Relaxed structures: Zn0.5Cd0.5S0.875Se0.125/ZnSe on ZnSe(001)

Each layer is strained to the substrate's lattice, and an alloy is one quasirandom cell.

Bulk Zn0.5Cd0.5S0.875Se0.125, strained in its (001) plane (8 Cd, 14 S, 2 Se and 8 Zn atoms), relaxed in r2SCAN+rVV10:
32
Lattice="7.9861 0 0 0 7.9861 0 0 0 11.2784" pbc="T T T"
Cd 3.987 3.939 0.709
Cd 4.041 0.043 0.788
Cd 0.016 3.998 0.769
Zn 7.959 7.964 0.845
S 1.896 0.117 2.154
S 2.019 3.875 2.292
S 6.106 7.98 2.278
Se 5.974 3.998 2.404
Zn 1.958 1.955 3.601
Cd 1.956 6.029 3.615
Zn 6.027 1.897 3.655
Zn 6.023 6.091 3.665
S 3.983 1.858 4.828
S 0.008 1.986 4.952
S 4.102 6.117 4.955
S 7.869 5.998 5.079
Zn 4.023 0.032 6.271
Zn 7.955 0.036 6.279
Cd 4.041 3.951 6.255
Zn 7.949 3.955 6.273
S 1.999 7.978 7.457
S 5.983 0.116 7.589
S 1.884 4.017 7.581
S 6.111 3.892 7.72
Cd 1.998 1.959 9.031
Zn 5.967 1.963 9.021
Cd 1.943 6.05 9.081
Cd 6.033 6.04 9.083
S 4.104 1.971 10.412
Se 7.866 1.858 10.559
S 3.983 6.005 10.554
S 0.002 6.123 10.7

A superlattice of the two layers (12 Cd, 21 S, 27 Se and 36 Zn atoms), relaxed in r2SCAN:
96
Lattice="7.9861 0 0 0 7.9861 0 0 0 33.8618" pbc="T T T"
Cd 0.03 3.976 0.738
Cd 4.013 0.02 0.83
Zn 7.963 0.031 0.782
Cd 3.958 3.971 0.76
S 6.123 0.008 2.249
S 1.858 0.111 2.164
S 1.987 3.886 2.322
Se 5.993 4.006 2.39
Zn 6.025 1.904 3.648
Zn 1.943 1.954 3.608
Cd 1.935 6.038 3.642
Zn 6.035 6.104 3.653
S 3.98 1.861 4.822
S 4.107 6.125 4.94
S 7.981 1.986 4.963
S 7.853 6.004 5.1
Zn 4.023 0.034 6.269
Zn 7.949 0.042 6.299
Cd 4.039 3.959 6.251
Zn 7.942 3.955 6.286
S 2 7.98 7.463
S 5.976 0.116 7.598
S 1.882 4.021 7.586
S 6.103 3.894 7.73
Cd 1.988 1.962 9.038
Zn 5.965 1.964 9.028
Cd 6.033 6.043 9.095
Cd 1.939 6.053 9.092
S 4.101 1.968 10.411
Se 7.86 1.847 10.572
S 3.982 6.006 10.561
S 0 6.133 10.72
Cd 4.004 3.935 11.985
Cd 0.017 3.995 12.046
Cd 4.046 0.044 12.067
Zn 7.955 7.967 12.162
S 1.913 0.126 13.453
S 2.027 3.86 13.551
S 6.086 7.981 13.595
Se 5.981 3.999 13.687
Zn 1.979 1.968 14.899
Cd 2.004 6.011 14.865
Zn 6.015 1.913 14.959
Zn 6.013 6.078 14.972
S 0.019 1.975 16.228
S 3.985 1.961 16.189
S 4.095 6.015 16.295
S 7.912 6.006 16.315
Zn 0.003 0.02 17.546
Zn 4.012 0.025 17.526
Zn 4.022 3.963 17.474
Zn 7.968 3.968 17.501
Se 2.011 -0.001 18.929
Se 2.01 3.985 18.882
Se 5.989 3.966 18.927
Se 5.996 0.017 18.951
Zn 2.007 2.005 20.32
Zn 2.009 5.971 20.312
Zn 5.995 5.979 20.317
Zn 5.995 1.996 20.364
Se 0.018 1.995 21.748
Se 0.01 5.981 21.728
Se 3.999 5.981 21.732
Se 3.989 1.995 21.751
Zn 0.008 7.974 23.148
Zn 3.991 7.975 23.148
Zn 0.007 3.994 23.151
Zn 3.992 3.994 23.151
Se 2 3.991 24.562
Se 5.99 3.99 24.554
Se 2.001 7.981 24.567
Se 5.989 7.982 24.558
Zn 2 1.997 25.975
Zn 5.981 1.998 25.969
Zn 2.001 5.982 25.974
Zn 5.98 5.981 25.967
Se 3.992 2.009 27.396
Se 7.981 2.002 27.375
Se 3.992 5.974 27.39
Se 7.981 5.98 27.367
Zn 3.986 3.996 28.837
Zn 7.981 3.996 28.792
Zn 3.992 7.981 28.781
Zn 7.976 7.979 28.766
Se 1.969 3.998 30.235
Se 6.006 4.005 30.231
Se 1.984 7.98 30.17
Se 5.992 7.974 30.182
Zn 1.967 1.966 31.607
Zn 6.01 1.976 31.598
Zn 1.968 6.019 31.625
Zn 6.013 6.011 31.644
Se 3.993 1.975 32.95
Se 7.973 1.887 33.042
Se 3.982 6.008 32.993
Se 0.004 6.107 33.09
